Relaxed structures from a DFT study of Fe on Ga's site in InGaZnO4 (P2/m)

They can include metastable forms and reference structures, such as a clean host or a free molecule. Learned potentials proposed many of the starting structures, and made any amorphous part.

A periodic cell (FeGa23In24O96Zn24, charge +1, net moment 4 μB), relaxed in HSE06:
168
Lattice="-9.4983 3.2922 -8.6329 -2.0037 -9.8765 8.6329 -7.7547 6.5843 8.6329" pbc="T T T"
O -11.445 4.939 -5.454
O -8.606 3.293 -5.334
In -10.48 -0.031 -4.317
In -7.621 1.646 -4.326
In -10.483 3.321 -4.325
O -12.384 3.257 -3.369
O -6.643 -0.001 -3.315
O -9.545 -1.658 -3.192
O -9.585 1.647 -3.239
Zn -12.441 3.284 -1.355
Zn -12.443 0.009 -1.35
Zn -6.704 0.005 -1.326
Ga -9.564 1.647 -1.264
Zn -6.696 3.294 -1.332
Zn -12.441 6.579 -1.329
Ga -9.555 -1.645 -1.24
Ga -3.804 1.65 -1.24
Ga -9.553 4.94 -1.249
Ga -15.298 8.226 -1.242
O -10.468 0.004 -1.079
O -10.467 3.293 -1.074
O -10.464 -3.292 -1.044
O -4.709 -0.013 -1.007
O -13.46 1.649 -0.957
O -7.726 1.65 -0.964
O -7.712 -1.643 -0.929
O -13.454 4.925 -0.949
O -9.545 -4.933 0.926
O -9.551 -1.633 0.919
O -9.55 1.646 0.915
O -3.796 1.657 0.925
O -15.282 4.93 0.929
O -9.546 4.93 0.929
O -15.289 8.227 0.931
O -12.546 -3.28 1.031
O -6.799 -3.286 1.04
O -3.78 -1.64 1.016
O -12.541 0.006 1.036
O -6.804 0.013 1.036
O -12.54 3.286 1.043
O -6.797 3.287 1.034
O -12.542 6.576 1.043
O -1.046 -0.004 1.05
Ga -7.703 -4.939 1.242
Ga -13.452 -1.634 1.245
Ga -7.71 -1.638 1.243
Fe -1.96 -1.646 1.204
Ga -13.45 1.645 1.248
Ga -7.716 1.654 1.25
Ga -13.443 4.93 1.245
Zn -10.545 -6.585 1.315
Zn -10.564 -3.283 1.318
Zn -4.828 -3.315 1.323
Zn -10.568 0.007 1.332
Zn -4.832 0.032 1.321
Zn -10.566 3.287 1.319
Zn -16.29 6.578 1.321
O -1.958 -1.646 3.013
O -7.703 -4.938 3.186
O -13.453 -1.641 3.189
O -7.709 -1.637 3.187
O -13.452 1.644 3.196
O -7.715 1.659 3.198
O -13.441 4.934 3.198
O -7.699 4.936 3.188
O -13.45 8.23 3.188
O -10.607 -3.286 3.305
O -4.863 -3.296 3.306
O -10.61 0.01 3.319
O -4.868 0.008 3.304
O -16.349 3.286 3.318
O -10.605 3.29 3.313
O -4.857 3.295 3.308
O -16.354 6.577 3.307
O -10.604 6.587 3.309
In -6.754 -6.583 4.318
In -9.627 -4.931 4.306
In -3.88 -4.94 4.313
In -12.503 -3.28 4.313
In -6.766 -3.292 4.314
In -15.379 -1.647 4.316
In -9.634 -1.64 4.318
In -3.924 -1.645 4.3
In -12.506 0.003 4.326
In -6.769 0.007 4.32
In -15.377 1.641 4.325
In -3.881 1.649 4.305
In -9.635 1.651 4.33
In -12.503 3.286 4.31
In -6.754 3.294 4.32
In -15.37 4.929 4.322
In -9.62 4.939 4.279
In -12.502 6.588 4.304
O -8.66 -6.583 5.309
O -2.902 -6.582 5.321
O -14.403 -3.302 5.312
O -8.66 -3.288 5.317
O -2.885 -3.255 5.267
O -14.404 -0.004 5.326
O -8.661 0.009 5.329
O -14.39 3.289 5.332
O -8.663 3.314 5.342
O -11.553 -4.929 5.434
O -5.805 -4.934 5.434
O -11.558 -1.642 5.444
O -5.817 -1.643 5.434
O -17.309 1.636 5.449
O -5.806 1.647 5.44
O -5.807 -8.242 5.452
O -11.557 1.66 5.461
O -11.526 4.939 5.455
Zn -2.945 -6.576 7.312
Zn -8.696 -3.291 7.307
Zn -14.444 -0.003 7.314
Zn -8.694 -0.006 7.318
Zn -14.454 3.293 7.318
Zn -8.678 3.271 7.309
Zn -8.68 6.603 7.305
Ga -5.805 -4.933 7.383
Ga -11.555 -1.646 7.391
Ga -5.807 -1.647 7.388
Ga -17.306 1.648 7.394
Ga -11.555 1.645 7.402
Ga -5.798 1.637 7.387
Ga -11.582 4.94 7.354
O -6.717 -6.582 7.581
O -12.466 -3.293 7.589
O -6.718 -3.29 7.582
O -18.221 -0.005 7.607
O -12.463 0.002 7.595
O -6.716 -0.001 7.589
O -12.458 3.309 7.634
O -6.715 3.287 7.605
O -3.961 -8.238 7.715
O -9.716 -4.936 7.702
O -3.96 -4.924 7.677
O -15.462 -1.653 7.704
O -9.715 -1.646 7.707
O -15.464 1.644 7.707
O -9.709 1.654 7.726
O -9.737 4.937 7.859
O -5.791 -4.935 9.551
O -11.545 -1.65 9.565
O -5.788 -1.65 9.555
O -11.548 1.639 9.568
O -8.793 -3.296 9.679
O -14.546 -0.001 9.674
O -8.791 -0.009 9.685
O -8.795 3.298 9.69
Ga -3.961 -8.21 9.873
Ga -9.706 -4.94 9.865
Zn -12.565 -3.296 9.946
Ga -15.449 -1.65 9.873
Ga -9.705 -1.655 9.881
Ga -9.708 1.627 9.882
Zn -6.822 -6.57 9.952
Zn -6.813 -3.292 9.957
Zn -12.569 -0.012 9.96
Zn -6.808 -0.007 9.961
O -9.709 -1.656 11.834
O -9.699 1.645 11.822
O -6.856 -3.294 11.947
O -12.609 -0.005 11.949
In -8.755 -3.298 12.951
In -11.633 -1.648 12.955
In -8.753 -0.013 12.953
O -10.666 -3.312 13.971
O -7.813 -4.942 14.081

A periodic cell (FeGa23In24O96Zn24, net moment 5 μB), relaxed in HSE06:
168
Lattice="-9.4983 3.2922 -8.6329 -2.0037 -9.8765 8.6329 -7.7547 6.5843 8.6329" pbc="T T T"
O -11.449 4.942 -5.437
O -8.603 3.292 -5.317
In -10.5 -0.002 -4.307
In -7.626 1.646 -4.315
In -10.5 3.294 -4.307
O -6.649 -0.001 -3.312
O -12.402 3.295 -3.308
O -9.552 -1.648 -3.187
O -9.549 1.646 -3.185
Zn -12.443 0.001 -1.32
Zn -6.691 0 -1.323
Zn -12.443 3.293 -1.32
Zn -6.692 3.292 -1.323
Zn -12.444 6.585 -1.323
Ga -9.552 -1.647 -1.241
Ga -9.552 1.646 -1.241
Ga -3.802 1.648 -1.247
Ga -9.553 4.939 -1.242
Ga -15.306 8.23 -1.245
O -10.463 -3.292 -1.042
O -10.462 0 -1.042
O -4.71 0 -1.044
O -10.463 3.292 -1.043
O -7.709 -1.646 -0.929
O -13.463 1.647 -0.93
O -7.709 1.646 -0.928
O -13.463 4.939 -0.929
O -9.54 -4.936 0.929
O -9.541 -1.645 0.93
O -3.811 -1.646 0.933
O -9.543 1.646 0.929
O -3.79 1.648 0.931
O -15.292 4.934 0.929
O -9.543 4.938 0.93
O -15.299 8.23 0.932
O -12.541 -3.281 1.043
O -6.792 -3.294 1.043
O -12.542 0.003 1.043
O -6.792 0.001 1.044
O -1.027 0.034 1.042
O -12.542 3.292 1.043
O -6.791 3.292 1.045
O -12.544 6.585 1.044
Ga -7.7 -4.939 1.245
Ga -13.454 -1.64 1.245
Ga -7.699 -1.646 1.244
Fe -1.943 -1.647 1.238
Ga -13.453 1.648 1.244
Ga -7.701 1.646 1.245
Ga -13.452 4.938 1.244
Zn -10.558 -6.579 1.327
Zn -10.562 -3.291 1.323
Zn -4.813 -3.298 1.324
Zn -10.562 0 1.323
Zn -4.814 0.005 1.325
Zn -10.562 3.292 1.323
Zn -16.309 6.578 1.327
O -7.701 -4.938 3.191
O -13.454 -1.644 3.192
O -7.7 -1.647 3.19
O -1.947 -1.646 3.209
O -13.455 1.646 3.19
O -7.702 1.646 3.191
O -13.454 4.938 3.19
O -7.703 4.937 3.192
O -13.455 8.231 3.19
O -10.606 -3.293 3.312
O -4.852 -3.292 3.313
O -10.606 -0.001 3.312
O -4.852 0 3.314
O -16.357 3.292 3.313
O -10.605 3.291 3.312
O -4.855 3.293 3.313
O -16.357 6.584 3.316
O -10.605 6.584 3.312
In -6.754 -6.585 4.315
In -9.629 -4.938 4.317
In -3.878 -4.939 4.317
In -12.505 -3.29 4.318
In -6.753 -3.293 4.316
In -15.381 -1.645 4.316
In -9.629 -1.647 4.315
In -3.878 -1.646 4.323
In -12.505 0 4.316
In -6.753 -0.001 4.316
In -15.381 1.646 4.318
In -9.629 1.645 4.317
In -3.878 1.647 4.318
In -12.506 3.291 4.313
In -6.754 3.291 4.317
In -15.38 4.938 4.318
In -9.629 4.937 4.316
In -12.506 6.585 4.312
O -8.653 -6.584 5.321
O -2.903 -6.585 5.321
O -14.405 -3.29 5.322
O -8.653 -3.293 5.32
O -2.904 -3.295 5.324
O -14.405 0 5.321
O -8.653 -0.002 5.319
O -14.404 3.292 5.321
O -8.654 3.291 5.32
O -5.808 -8.231 5.44
O -11.556 -4.936 5.445
O -5.806 -4.939 5.441
O -11.557 -1.646 5.441
O -5.806 -1.647 5.443
O -17.308 1.646 5.443
O -11.558 1.646 5.44
O -5.806 1.645 5.442
O -11.56 4.938 5.437
Zn -2.945 -6.58 7.31
Zn -8.696 -3.294 7.309
Zn -14.448 -0.001 7.31
Zn -8.696 -0.005 7.308
Zn -14.446 3.291 7.31
Zn -8.696 3.285 7.309
Zn -8.696 6.59 7.309
Ga -5.806 -4.938 7.388
Ga -11.557 -1.647 7.388
Ga -5.806 -1.646 7.389
Ga -17.308 1.646 7.39
Ga -11.556 1.644 7.386
Ga -5.806 1.645 7.388
Ga -11.56 4.938 7.378
O -6.716 -6.584 7.59
O -12.468 -3.292 7.59
O -6.717 -3.292 7.589
O -18.218 0 7.588
O -12.468 -0.001 7.589
O -6.716 -0.001 7.589
O -12.465 3.291 7.589
O -6.716 3.291 7.588
O -3.965 -8.225 7.697
O -9.715 -4.94 7.704
O -3.966 -4.936 7.703
O -9.716 -1.65 7.701
O -15.469 -1.646 7.705
O -15.465 1.646 7.702
O -9.716 1.639 7.696
O -9.718 4.937 7.692
O -5.797 -4.937 9.564
O -11.547 -1.647 9.563
O -5.797 -1.647 9.562
O -11.545 1.643 9.564
O -8.795 -3.295 9.677
O -14.547 -0.001 9.676
O -8.795 -0.012 9.676
O -8.782 3.257 9.675
Ga -3.952 -8.215 9.882
Ga -9.705 -4.94 9.878
Ga -9.707 -1.653 9.879
Ga -15.459 -1.646 9.876
Ga -9.703 1.63 9.881
Zn -6.815 -6.583 9.956
Zn -12.567 -3.292 9.956
Zn -6.816 -3.292 9.957
Zn -12.567 -0.002 9.956
Zn -6.815 -0.002 9.957
O -9.707 -1.648 11.826
O -9.705 1.643 11.828
O -6.859 -3.291 11.946
O -12.609 -0.001 11.945
In -8.758 -3.293 12.951
In -11.634 -1.647 12.95
In -8.758 -0.002 12.951
O -10.658 -3.293 13.954
O -7.81 -4.939 14.075

A periodic cell (FeGa23In24O96Zn24, charge +1, net moment 4 μB), relaxed in DD-r2SCAN (24.7% exact exchange):
168
Lattice="-9.4467 3.2725 -8.5453 -1.9887 -9.8174 8.5453 -7.7065 6.545 8.5453" pbc="T T T"
O -11.38 4.909 -5.396
O -8.558 3.272 -5.277
In -10.422 -0.03 -4.267
In -7.578 1.636 -4.276
In -10.425 3.301 -4.274
O -6.604 -0.002 -3.273
O -12.314 3.239 -3.322
O -9.491 -1.648 -3.153
O -9.53 1.637 -3.195
Zn -12.369 0.008 -1.322
Zn -6.663 0.005 -1.3
Zn -12.368 3.265 -1.326
Zn -6.655 3.275 -1.306
Zn -12.367 6.54 -1.303
Ga -9.501 -1.636 -1.218
Ga -9.51 1.637 -1.24
Ga -3.784 1.64 -1.218
Ga -9.499 4.911 -1.226
Ga -15.212 8.178 -1.221
O -10.407 0.002 -1.058
O -10.406 3.274 -1.053
O -10.403 -3.273 -1.027
O -4.682 -0.013 -0.991
O -7.668 -1.634 -0.917
O -13.385 1.639 -0.942
O -7.681 1.64 -0.949
O -13.378 4.897 -0.936
O -9.487 -4.904 0.922
O -9.493 -1.625 0.915
O -9.493 1.636 0.909
O -3.771 1.646 0.921
O -15.192 4.901 0.924
O -9.488 4.901 0.924
O -15.198 8.178 0.926
O -12.472 -3.261 1.021
O -6.758 -3.267 1.031
O -3.761 -1.631 1.004
O -12.467 0.005 1.024
O -6.763 0.012 1.026
O -1.036 -0.002 1.041
O -12.467 3.267 1.03
O -6.756 3.267 1.023
O -12.469 6.538 1.031
Ga -7.655 -4.91 1.228
Ga -13.371 -1.625 1.229
Ga -7.662 -1.629 1.228
Fe -1.946 -1.637 1.19
Ga -13.37 1.635 1.231
Ga -7.668 1.643 1.232
Ga -13.363 4.901 1.229
Zn -10.483 -6.545 1.3
Zn -10.503 -3.265 1.301
Zn -4.801 -3.296 1.308
Zn -10.508 0.006 1.312
Zn -4.806 0.031 1.305
Zn -10.506 3.268 1.298
Zn -16.195 6.538 1.305
O -1.945 -1.637 3
O -7.656 -4.909 3.156
O -13.373 -1.632 3.157
O -7.661 -1.628 3.156
O -13.372 1.634 3.162
O -7.668 1.648 3.165
O -13.361 4.905 3.165
O -7.651 4.906 3.154
O -13.37 8.181 3.157
O -10.544 -3.267 3.272
O -4.833 -3.276 3.274
O -10.546 0.009 3.284
O -4.837 0.007 3.273
O -16.253 3.267 3.284
O -10.542 3.269 3.276
O -4.827 3.275 3.275
O -16.258 6.539 3.275
O -10.541 6.548 3.274
In -9.563 4.909 4.234
In -6.713 -6.544 4.279
In -9.569 -4.902 4.268
In -3.856 -4.911 4.275
In -12.428 -3.261 4.273
In -6.725 -3.273 4.275
In -15.288 -1.637 4.276
In -9.576 -1.63 4.278
In -3.898 -1.635 4.264
In -12.431 0.003 4.284
In -6.728 0.007 4.279
In -15.286 1.631 4.283
In -9.577 1.641 4.286
In -3.856 1.639 4.267
In -12.428 3.267 4.269
In -6.713 3.274 4.278
In -15.279 4.9 4.282
In -12.428 6.548 4.264
O -2.867 -3.237 5.226
O -8.607 -6.544 5.265
O -2.882 -6.544 5.274
O -14.317 -3.281 5.267
O -8.607 -3.268 5.271
O -14.318 -0.004 5.279
O -8.609 0.009 5.282
O -14.304 3.27 5.284
O -8.611 3.295 5.292
O -5.771 -8.193 5.402
O -11.484 -4.899 5.387
O -5.769 -4.905 5.387
O -11.489 -1.632 5.395
O -5.783 -1.633 5.387
O -17.207 1.626 5.4
O -11.488 1.65 5.41
O -5.771 1.638 5.392
O -11.456 4.909 5.405
Zn -2.923 -6.538 7.25
Zn -8.641 -3.271 7.245
Zn -8.622 3.25 7.243
Zn -8.624 6.564 7.24
Ga -5.77 -4.904 7.319
Ga -11.487 -1.636 7.325
Ga -5.773 -1.637 7.324
Zn -14.356 -0.003 7.251
Zn -8.639 -0.005 7.254
Ga -17.204 1.638 7.328
Ga -11.487 1.635 7.335
Ga -5.764 1.628 7.322
Zn -14.365 3.272 7.254
Ga -11.516 4.91 7.29
O -6.674 -6.544 7.512
O -12.391 -3.272 7.52
O -6.676 -3.271 7.513
O -18.112 -0.005 7.536
O -12.388 0.002 7.525
O -6.674 0 7.52
O -6.674 3.268 7.534
O -3.936 -8.19 7.639
O -9.658 -4.907 7.627
O -3.935 -4.896 7.604
O -15.371 -1.642 7.628
O -9.657 -1.636 7.631
O -15.373 1.634 7.631
O -9.651 1.645 7.649
O -12.383 3.288 7.561
O -9.677 4.907 7.776
O -5.752 -4.906 9.459
O -11.473 -1.639 9.472
O -5.75 -1.639 9.463
O -11.475 1.631 9.477
O -8.738 -3.276 9.58
O -14.458 -0.001 9.577
O -8.736 -0.009 9.587
O -8.738 3.275 9.593
Ga -3.932 -8.16 9.773
Zn -6.779 -6.532 9.847
Ga -9.643 -4.911 9.762
Zn -12.49 -3.275 9.84
Ga -15.354 -1.64 9.771
Ga -9.643 -1.645 9.778
Ga -9.646 1.617 9.781
Zn -6.771 -3.272 9.851
Zn -12.494 -0.011 9.855
Zn -6.766 -0.007 9.855
O -9.647 -1.646 11.713
O -9.638 1.635 11.705
O -6.811 -3.274 11.825
O -12.531 -0.004 11.828
In -8.699 -3.278 12.822
In -11.56 -1.638 12.826
In -8.697 -0.013 12.826
O -10.599 -3.293 13.834
O -7.762 -4.912 13.944

A periodic cell (FeGa23In24O96Zn24, net moment 5 μB), relaxed in DD-r2SCAN (24.7% exact exchange):
168
Lattice="-9.4467 3.2725 -8.5453 -1.9887 -9.8174 8.5453 -7.7065 6.545 8.5453" pbc="T T T"
O -11.384 4.913 -5.385
O -8.555 3.273 -5.266
In -10.44 -0.003 -4.263
In -7.583 1.636 -4.271
In -10.441 3.275 -4.263
O -6.612 -0.001 -3.274
O -12.331 3.276 -3.271
O -9.498 -1.638 -3.152
O -9.496 1.636 -3.15
Zn -12.369 0.001 -1.298
Zn -6.651 0.001 -1.301
Zn -12.369 3.274 -1.298
Zn -6.652 3.272 -1.302
Zn -12.37 6.546 -1.301
Ga -9.498 -1.637 -1.223
Ga -9.498 1.636 -1.222
Ga -3.782 1.639 -1.228
Ga -9.5 4.909 -1.223
Ga -15.219 8.181 -1.226
O -10.402 -3.272 -1.028
O -10.401 0 -1.028
O -4.684 0.002 -1.031
O -10.402 3.273 -1.029
O -7.666 -1.636 -0.92
O -13.386 1.638 -0.921
O -7.667 1.636 -0.919
O -13.385 4.91 -0.921
O -9.482 -4.905 0.921
O -9.484 -1.635 0.922
O -3.794 -1.636 0.919
O -9.486 1.637 0.921
O -3.766 1.639 0.923
O -15.201 4.904 0.921
O -9.486 4.909 0.922
O -15.207 8.181 0.924
O -12.468 -3.26 1.029
O -6.752 -3.274 1.029
O -12.469 0.004 1.029
O -6.754 0.002 1.03
O -1.017 0.039 1.024
O -12.468 3.273 1.029
O -6.752 3.272 1.031
O -12.47 6.545 1.03
Ga -7.653 -4.909 1.226
Ga -13.374 -1.629 1.227
Ga -7.652 -1.636 1.226
Fe -1.929 -1.637 1.216
Ga -13.373 1.638 1.226
Ga -7.655 1.637 1.227
Ga -13.37 4.908 1.226
Zn -10.495 -6.539 1.306
Zn -10.501 -3.271 1.302
Zn -4.788 -3.279 1.303
Zn -10.501 0 1.302
Zn -4.789 0.007 1.303
Zn -10.502 3.273 1.303
Zn -16.213 6.538 1.306
O -7.655 -4.909 3.156
O -13.374 -1.634 3.156
O -7.654 -1.637 3.155
O -1.934 -1.636 3.174
O -13.374 1.637 3.155
O -7.656 1.636 3.157
O -13.373 4.909 3.155
O -7.656 4.908 3.157
O -13.375 8.182 3.155
O -10.543 -3.273 3.275
O -4.823 -3.272 3.277
O -10.542 0 3.275
O -4.823 -0.001 3.277
O -16.261 3.273 3.276
O -10.542 3.272 3.276
O -4.825 3.273 3.275
O -16.261 6.545 3.279
O -10.542 6.544 3.276
In -6.713 -6.545 4.271
In -9.571 -4.909 4.274
In -3.854 -4.91 4.273
In -12.431 -3.271 4.274
In -6.712 -3.273 4.273
In -15.29 -1.636 4.272
In -9.571 -1.637 4.272
In -3.854 -1.636 4.28
In -12.431 0 4.272
In -6.712 -0.001 4.272
In -15.29 1.636 4.274
In -9.572 1.635 4.274
In -3.854 1.638 4.274
In -12.431 3.272 4.271
In -6.713 3.272 4.274
In -15.289 4.908 4.274
In -9.572 4.908 4.275
In -12.432 6.546 4.27
O -8.6 -6.545 5.271
O -2.883 -6.546 5.271
O -14.319 -3.27 5.272
O -8.6 -3.273 5.27
O -2.884 -3.275 5.274
O -14.319 0 5.271
O -8.6 -0.003 5.269
O -14.318 3.272 5.271
O -8.602 3.271 5.272
O -5.773 -8.181 5.387
O -11.487 -4.907 5.392
O -5.771 -4.909 5.389
O -11.488 -1.636 5.389
O -5.771 -1.637 5.391
O -17.206 1.636 5.39
O -11.49 1.635 5.387
O -5.77 1.635 5.39
O -11.491 4.908 5.387
Zn -2.923 -6.54 7.243
Zn -8.641 -3.275 7.243
Zn -14.359 -0.001 7.243
Zn -8.641 -0.007 7.242
Zn -14.358 3.271 7.244
Zn -8.64 3.263 7.245
Zn -8.64 6.553 7.245
Ga -5.772 -4.908 7.319
Ga -11.489 -1.638 7.319
Ga -5.771 -1.636 7.321
Ga -17.205 1.636 7.32
Ga -11.489 1.633 7.317
Ga -5.77 1.635 7.319
Ga -11.495 4.908 7.313
O -6.674 -6.544 7.517
O -12.392 -3.273 7.517
O -6.674 -3.272 7.516
O -18.107 0 7.514
O -12.392 -0.002 7.516
O -6.674 -0.001 7.516
O -12.39 3.269 7.514
O -6.672 3.272 7.514
O -3.942 -8.174 7.617
O -9.657 -4.91 7.625
O -3.941 -4.905 7.624
O -15.376 -1.636 7.627
O -9.658 -1.641 7.623
O -15.374 1.636 7.623
O -9.659 1.627 7.616
O -9.66 4.908 7.615
O -5.758 -4.907 9.468
O -11.475 -1.638 9.467
O -5.757 -1.637 9.466
O -11.472 1.633 9.468
O -8.741 -3.276 9.576
O -14.459 -0.001 9.575
O -8.74 -0.013 9.575
O -8.723 3.233 9.569
Ga -3.923 -8.164 9.775
Zn -6.774 -6.544 9.847
Ga -9.644 -4.911 9.773
Zn -12.492 -3.273 9.848
Zn -6.774 -3.272 9.848
Ga -15.363 -1.636 9.77
Ga -9.645 -1.644 9.773
Zn -12.491 -0.002 9.847
Zn -6.773 -0.002 9.848
Ga -9.641 1.618 9.775
O -9.645 -1.639 11.703
O -9.644 1.633 11.705
O -6.815 -3.272 11.821
O -12.531 -0.001 11.82
In -8.702 -3.273 12.82
In -11.561 -1.637 12.82
In -8.702 -0.002 12.82
O -10.591 -3.273 13.818
O -7.759 -4.909 13.935

A periodic cell (FeGa23In24O96Zn24, charge +1, net moment 4 μB), relaxed in r2SCAN:
168
Lattice="-9.5138 3.2959 -8.5977 -2.0024 -9.8877 8.5977 -7.7605 6.5918 8.5977" pbc="T T T"
O -11.462 4.943 -5.433
O -8.618 3.295 -5.319
In -10.498 -0.025 -4.295
In -7.632 1.647 -4.303
In -10.5 3.32 -4.302
O -6.651 -0.001 -3.286
O -12.404 3.265 -3.332
O -9.558 -1.658 -3.17
O -9.592 1.649 -3.209
Zn -12.458 0.008 -1.326
Zn -6.71 0.004 -1.305
Zn -12.457 3.289 -1.33
Zn -6.703 3.298 -1.311
Zn -12.456 6.587 -1.308
Ga -9.57 -1.646 -1.223
Ga -9.577 1.649 -1.242
Ga -3.811 1.651 -1.221
Ga -9.568 4.946 -1.231
Ga -15.322 8.236 -1.224
O -10.487 0.003 -1.058
O -10.486 3.297 -1.053
O -10.482 -3.295 -1.027
O -4.719 -0.016 -0.989
O -7.72 -1.645 -0.92
O -13.476 1.65 -0.943
O -7.732 1.651 -0.949
O -13.471 4.933 -0.938
O -9.558 -4.939 0.925
O -9.563 -1.636 0.919
O -9.562 1.647 0.913
O -3.801 1.658 0.923
O -15.304 4.936 0.926
O -9.558 4.936 0.927
O -15.31 8.236 0.929
O -12.555 -3.285 1.022
O -6.8 -3.291 1.031
O -3.786 -1.642 1.013
O -12.55 0.005 1.025
O -6.804 0.011 1.026
O -1.04 -0.004 1.045
O -12.55 3.29 1.032
O -6.797 3.291 1.024
O -12.552 6.584 1.032
Ga -7.708 -4.945 1.231
Ga -13.465 -1.636 1.233
Ga -7.715 -1.641 1.231
Fe -1.957 -1.648 1.208
Ga -13.463 1.647 1.234
Ga -7.72 1.655 1.235
Ga -13.457 4.936 1.232
Zn -10.56 -6.593 1.303
Zn -10.577 -3.288 1.306
Zn -4.832 -3.316 1.309
Zn -10.581 0.006 1.317
Zn -4.836 0.028 1.307
Zn -10.579 3.291 1.302
Zn -16.313 6.586 1.308
O -1.956 -1.649 3.029
O -7.71 -4.944 3.171
O -13.468 -1.643 3.174
O -7.715 -1.64 3.172
O -13.467 1.646 3.179
O -7.721 1.659 3.18
O -13.458 4.94 3.18
O -7.705 4.941 3.17
O -13.465 8.24 3.173
O -10.618 -3.29 3.285
O -4.865 -3.299 3.284
O -10.621 0.01 3.298
O -4.87 0.007 3.283
O -16.368 3.29 3.298
O -10.616 3.292 3.288
O -4.861 3.298 3.288
O -16.372 6.586 3.286
O -10.615 6.596 3.286
In -6.76 -6.591 4.305
In -9.637 -4.937 4.293
In -3.883 -4.945 4.301
In -12.516 -3.285 4.299
In -6.771 -3.295 4.3
In -15.396 -1.649 4.303
In -9.643 -1.642 4.303
In -3.919 -1.647 4.286
In -12.519 0.003 4.311
In -6.773 0.007 4.305
In -15.394 1.643 4.31
In -9.644 1.653 4.312
In -3.883 1.65 4.294
In -12.516 3.29 4.294
In -6.76 3.298 4.304
In -15.388 4.936 4.308
In -9.631 4.944 4.259
In -12.516 6.595 4.289
O -8.668 -6.591 5.303
O -2.903 -6.591 5.314
O -14.419 -3.305 5.306
O -8.667 -3.292 5.309
O -2.889 -3.263 5.268
O -14.419 -0.004 5.319
O -8.669 0.009 5.321
O -14.405 3.293 5.324
O -8.672 3.318 5.329
O -5.811 -8.252 5.439
O -11.565 -4.936 5.422
O -5.809 -4.94 5.422
O -11.569 -1.644 5.432
O -5.82 -1.644 5.421
O -17.328 1.637 5.436
O -5.811 1.65 5.428
O -11.568 1.662 5.448
O -11.538 4.944 5.438
Zn -2.944 -6.585 7.297
Zn -8.702 -3.294 7.291
Zn -14.458 -0.003 7.299
Zn -8.7 -0.004 7.301
Zn -14.466 3.297 7.302
Zn -8.687 3.28 7.289
Ga -11.591 4.945 7.337
Zn -8.69 6.604 7.286
Ga -5.812 -4.939 7.367
Ga -11.569 -1.647 7.374
Ga -5.814 -1.649 7.371
Ga -17.328 1.65 7.377
Ga -11.568 1.648 7.385
Ga -5.807 1.64 7.371
O -6.726 -6.591 7.562
O -12.483 -3.296 7.571
O -6.728 -3.294 7.564
O -18.248 -0.004 7.589
O -12.48 0.003 7.576
O -6.726 -0.001 7.57
O -12.474 3.314 7.616
O -6.729 3.291 7.587
O -3.959 -8.25 7.689
O -9.723 -4.942 7.675
O -3.96 -4.932 7.655
O -15.478 -1.654 7.678
O -9.721 -1.647 7.68
O -15.479 1.646 7.68
O -9.714 1.658 7.7
O -9.74 4.942 7.819
O -5.796 -4.941 9.514
O -11.557 -1.651 9.527
O -5.794 -1.651 9.519
O -11.559 1.642 9.531
O -8.794 -3.299 9.633
O -14.554 -0.001 9.629
O -8.792 -0.009 9.64
O -8.795 3.3 9.649
Ga -3.958 -8.22 9.829
Ga -9.709 -4.946 9.818
Ga -15.461 -1.652 9.827
Ga -9.709 -1.657 9.834
Ga -9.712 1.629 9.837
Zn -6.826 -6.578 9.905
Zn -12.578 -3.299 9.896
Zn -6.818 -3.296 9.909
Zn -12.582 -0.011 9.912
Zn -6.813 -0.007 9.913
O -9.715 -1.657 11.782
O -9.706 1.648 11.773
O -6.859 -3.298 11.891
O -12.619 -0.004 11.894
In -8.76 -3.301 12.901
In -11.642 -1.65 12.905
In -8.758 -0.012 12.904
O -10.674 -3.317 13.924
O -7.817 -4.947 14.034
